Relaxed crystal structures

CsBa4Hf2Ta3O16 (P4/mmm), relaxed in r2SCAN:
{"group": "P4/mmm", "cell": {"a": 4.047, "c": 24.245}, "sites": [["Cs", "1d", 0.5, 0.5, 0.5], ["Ba", "2h", 0.5, 0.5, 0.0923], ["Ba", "2h", 0.5, 0.5, 0.2727], ["Ta", "1a", 0, 0, 0], ["Hf", "2g", 0, 0, 0.1812], ["Ta", "2g", 0, 0, 0.3631], ["O", "2f", 0, 0.5, 0], ["O", "2g", 0, 0, 0.0807], ["O", "4i", 0, 0.5, 0.17], ["O", "2g", 0, 0, 0.2624], ["O", "4i", 0, 0.5, 0.3488], ["O", "2g", 0, 0, 0.4357]]}

Cs2Ba4Hf3Ta2O16 (I4/mmm), relaxed in r2SCAN:
{"group": "I4/mmm", "cell": {"a": 4.129, "c": 48.951}, "sites": [["Cs", "4e", 0, 0, 0.2787], ["Ba", "4e", 0, 0, 0.4571], ["Ba", "4e", 0, 0, 0.3716], ["Hf", "2a", 0, 0, 0], ["Hf", "4e", 0, 0, 0.0858], ["Ta", "4e", 0, 0, 0.1718], ["O", "4c", 0, 0.5, 0], ["O", "4e", 0, 0, 0.0429], ["O", "8g", 0, 0.5, 0.0857], ["O", "4e", 0, 0, 0.1289], ["O", "8g", 0, 0.5, 0.1688], ["O", "4e", 0, 0, 0.2094]]}

K2BaLa2Ti4O13 (I4/mmm), relaxed in r2SCAN:
{"group": "I4/mmm", "cell": {"a": 3.916, "c": 37.561}, "sites": [["K", "4e", 0, 0, 0.2835], ["Ba", "2b", 0, 0, 0.5], ["La", "4e", 0, 0, 0.3901], ["Ti", "4e", 0, 0, 0.0546], ["Ti", "4e", 0, 0, 0.1641], ["O", "2a", 0, 0, 0], ["O", "8g", 0, 0.5, 0.0555], ["O", "4e", 0, 0, 0.1045], ["O", "8g", 0, 0.5, 0.1538], ["O", "4e", 0, 0, 0.2104]]}

Na2BaLa2Ti4O13 (I4/mmm), relaxed in r2SCAN:
{"group": "I4/mmm", "cell": {"a": 3.891, "c": 36.365}, "sites": [["Na", "4e", 0, 0, 0.2807], ["Ba", "2b", 0, 0, 0.5], ["La", "4e", 0, 0, 0.3858], ["Ti", "4e", 0, 0, 0.0567], ["Ti", "4e", 0, 0, 0.1709], ["O", "2a", 0, 0, 0], ["O", "8g", 0, 0.5, 0.0576], ["O", "4e", 0, 0, 0.1084], ["O", "8g", 0, 0.5, 0.1599], ["O", "4e", 0, 0, 0.2184]]}

CsBa2La4Al3Ti2Ta2O22 (P4/mmm), relaxed in r2SCAN:
{"group": "P4/mmm", "cell": {"a": 3.855, "c": 31.558}, "sites": [["Cs", "1d", 0.5, 0.5, 0.5], ["La", "2h", 0.5, 0.5, 0.0593], ["La", "2h", 0.5, 0.5, 0.178], ["Ba", "2h", 0.5, 0.5, 0.3123], ["Al", "1a", 0, 0, 0], ["Al", "2g", 0, 0, 0.1184], ["Ti", "2g", 0, 0, 0.2435], ["Ta", "2g", 0, 0, 0.3917], ["O", "2f", 0, 0.5, 0], ["O", "2g", 0, 0, 0.0592], ["O", "4i", 0, 0.5, 0.1185], ["O", "2g", 0, 0, 0.1775], ["O", "4i", 0, 0.5, 0.2369], ["O", "2g", 0, 0, 0.302], ["O", "4i", 0, 0.5, 0.3766], ["O", "2g", 0, 0, 0.4478]]}

CsBa2La4Al3Ti2Ta2O22 (P21/c), relaxed in r2SCAN:
{"group": "P2_1/c", "cell": {"a": 31.658, "b": 5.454, "c": 5.444, "beta": 90.09}, "sites": [["Cs", "2d", 0.5, 0, 0.5], ["Ba", "4e", 0.3126, 0.4974, -0.0019], ["La", "4e", 0.0591, 0.501, 0.0002], ["La", "4e", 0.1778, 0.497, -0.0005], ["Al", "2a", 0, 0, 0], ["Al", "4e", 0.1182, 0.9991, -0.0009], ["Ti", "4e", 0.2436, 0.0014, -0.002], ["Ta", "4e", 0.3923, 0.9998, -0.0011], ["O", "4e", 0.0043, 0.2623, 0.2377], ["O", "4e", 0.1143, 0.2338, 0.2652], ["O", "4e", 0.1224, 0.7667, 0.7322], ["O", "4e", 0.2401, 0.2824, 0.2145], ["O", "4e", 0.2346, 0.7219, 0.7748], ["O", "4e", 0.3767, 0.2491, 0.2495], ["O", "4e", 0.3774, 0.7513, 0.7474], ["O", "4e", 0.0591, 0.9641, -0.0007], ["O", "4e", 0.1773, 0.0324, -0.0015], ["O", "4e", 0.3016, 0.9894, -0.001], ["O", "4e", 0.4481, 0.0018, -0.0006]]}

BaMgSi4O10 (P4/ncc), relaxed in r2SCAN:
{"group": "P4/ncc", "origin": 2, "cell": {"a": 7.556, "c": 16.045}, "sites": [["Ba", "4b", 0.75, 0.25, 0], ["Mg", "4c", 0.25, 0.25, 0.0907], ["Si", "16g", 0.5183, 0.9356, 0.1532], ["O", "8f", 0.4736, 0.9736, 0.25], ["O", "16g", 0.7225, 0.9958, 0.1358], ["O", "16g", 0.3878, 0.0277, 0.0896]]}

CsBa2Ac8Al7Ti2Ta2O34 (P4/mmm), relaxed in r2SCAN:
{"group": "P4/mmm", "cell": {"a": 3.885, "c": 47.167}, "sites": [["Cs", "1d", 0.5, 0.5, 0.5], ["Ac", "2h", 0.5, 0.5, 0.0407], ["Ac", "2h", 0.5, 0.5, 0.1222], ["Ac", "2h", 0.5, 0.5, 0.2037], ["Ac", "2h", 0.5, 0.5, 0.2854], ["Ba", "2h", 0.5, 0.5, 0.3759], ["Al", "1a", 0, 0, 0], ["Al", "2g", 0, 0, 0.0815], ["Al", "2g", 0, 0, 0.163], ["Al", "2g", 0, 0, 0.2444], ["Ti", "2g", 0, 0, 0.3307], ["Ta", "2g", 0, 0, 0.428], ["O", "2f", 0, 0.5, 0], ["O", "2g", 0, 0, 0.0408], ["O", "4i", 0, 0.5, 0.0815], ["O", "2g", 0, 0, 0.1222], ["O", "4i", 0, 0.5, 0.163], ["O", "2g", 0, 0, 0.2037], ["O", "4i", 0, 0.5, 0.2445], ["O", "2g", 0, 0, 0.2849], ["O", "4i", 0, 0.5, 0.3265], ["O", "2g", 0, 0, 0.3695], ["O", "4i", 0, 0.5, 0.4184], ["O", "2g", 0, 0, 0.4655]]}

CsBa2La4Al3Ti2Ta2O22 (P21/c), relaxed in r2SCAN:
{"group": "P2_1/c", "cell": {"a": 31.148, "b": 5.475, "c": 5.47, "beta": 89.97}, "sites": [["Cs", "2d", 0.5, 0, 0.5], ["La", "4e", 0.3148, 0.5075, -0.0005], ["La", "4e", 0.0603, 0.5011, -0.0012], ["Ba", "4e", 0.1813, 0.5021, -0.0008], ["Al", "2a", 0, 0, 0], ["Al", "4e", 0.1186, 0.9998, -0.0008], ["Ti", "4e", 0.2494, -0.0007, -0.0011], ["Ta", "4e", 0.3897, 1.0016, -0.0043], ["O", "4e", 0.0014, 0.2652, 0.2347], ["O", "4e", 0.1187, 0.2473, 0.252], ["O", "4e", 0.1206, 0.7526, 0.7467], ["O", "4e", 0.2587, 0.2672, 0.2308], ["O", "4e", 0.2534, 0.7308, 0.7672], ["O", "4e", 0.3728, 0.2255, 0.2687], ["O", "4e", 0.3796, 0.7807, 0.7135], ["O", "4e", 0.0598, 0.9887, 0], ["O", "4e", 0.1896, 0.0089, -0.0017], ["O", "4e", 0.3157, 0.9678, -0.0045], ["O", "4e", 0.4467, 0.0212, -0.0003]]}

CsBa2La4Al3Ti2Ta2O22 (Cmcm), relaxed in r2SCAN:
{"group": "Cmcm", "cell": {"a": 3.859, "b": 63.891, "c": 7.712}, "sites": [["Cs", "4c", 0, 0.7434, 0.25], ["Ba", "4c", 0, 0.6541, 0.25], ["Ba", "4c", 0, 0.3458, 0.25], ["La", "4c", 0, 0.5293, 0.25], ["La", "4c", 0, 0.4707, 0.25], ["La", "4c", 0, 0.5879, 0.25], ["La", "4c", 0, 0.4121, 0.25], ["Al", "4a", 0, 0, 0], ["Al", "8f", 0, 0.0584, 0], ["Ti", "8f", 0, 0.1202, -0.0001], ["Ta", "8f", 0, 0.1933, 0.0001], ["O", "4b", 0, 0.5, 0], ["O", "8f", 0, 0.5585, 0], ["O", "8f", 0, 0.617, -0.0001], ["O", "8f", 0, 0.6858, 0.0008], ["O", "4c", 0, 0.0001, 0.25], ["O", "4c", 0, 0.0584, 0.25], ["O", "4c", 0, 0.9414, 0.25], ["O", "4c", 0, 0.1171, 0.25], ["O", "4c", 0, 0.8831, 0.25], ["O", "4c", 0, 0.1856, 0.25], ["O", "4c", 0, 0.814, 0.25], ["O", "8f", 0, 0.0292, 0.9992], ["O", "8f", 0, 0.0876, 0.0008], ["O", "8f", 0, 0.1491, 0.9993], ["O", "8f", 0, 0.221, 0.0061]]}
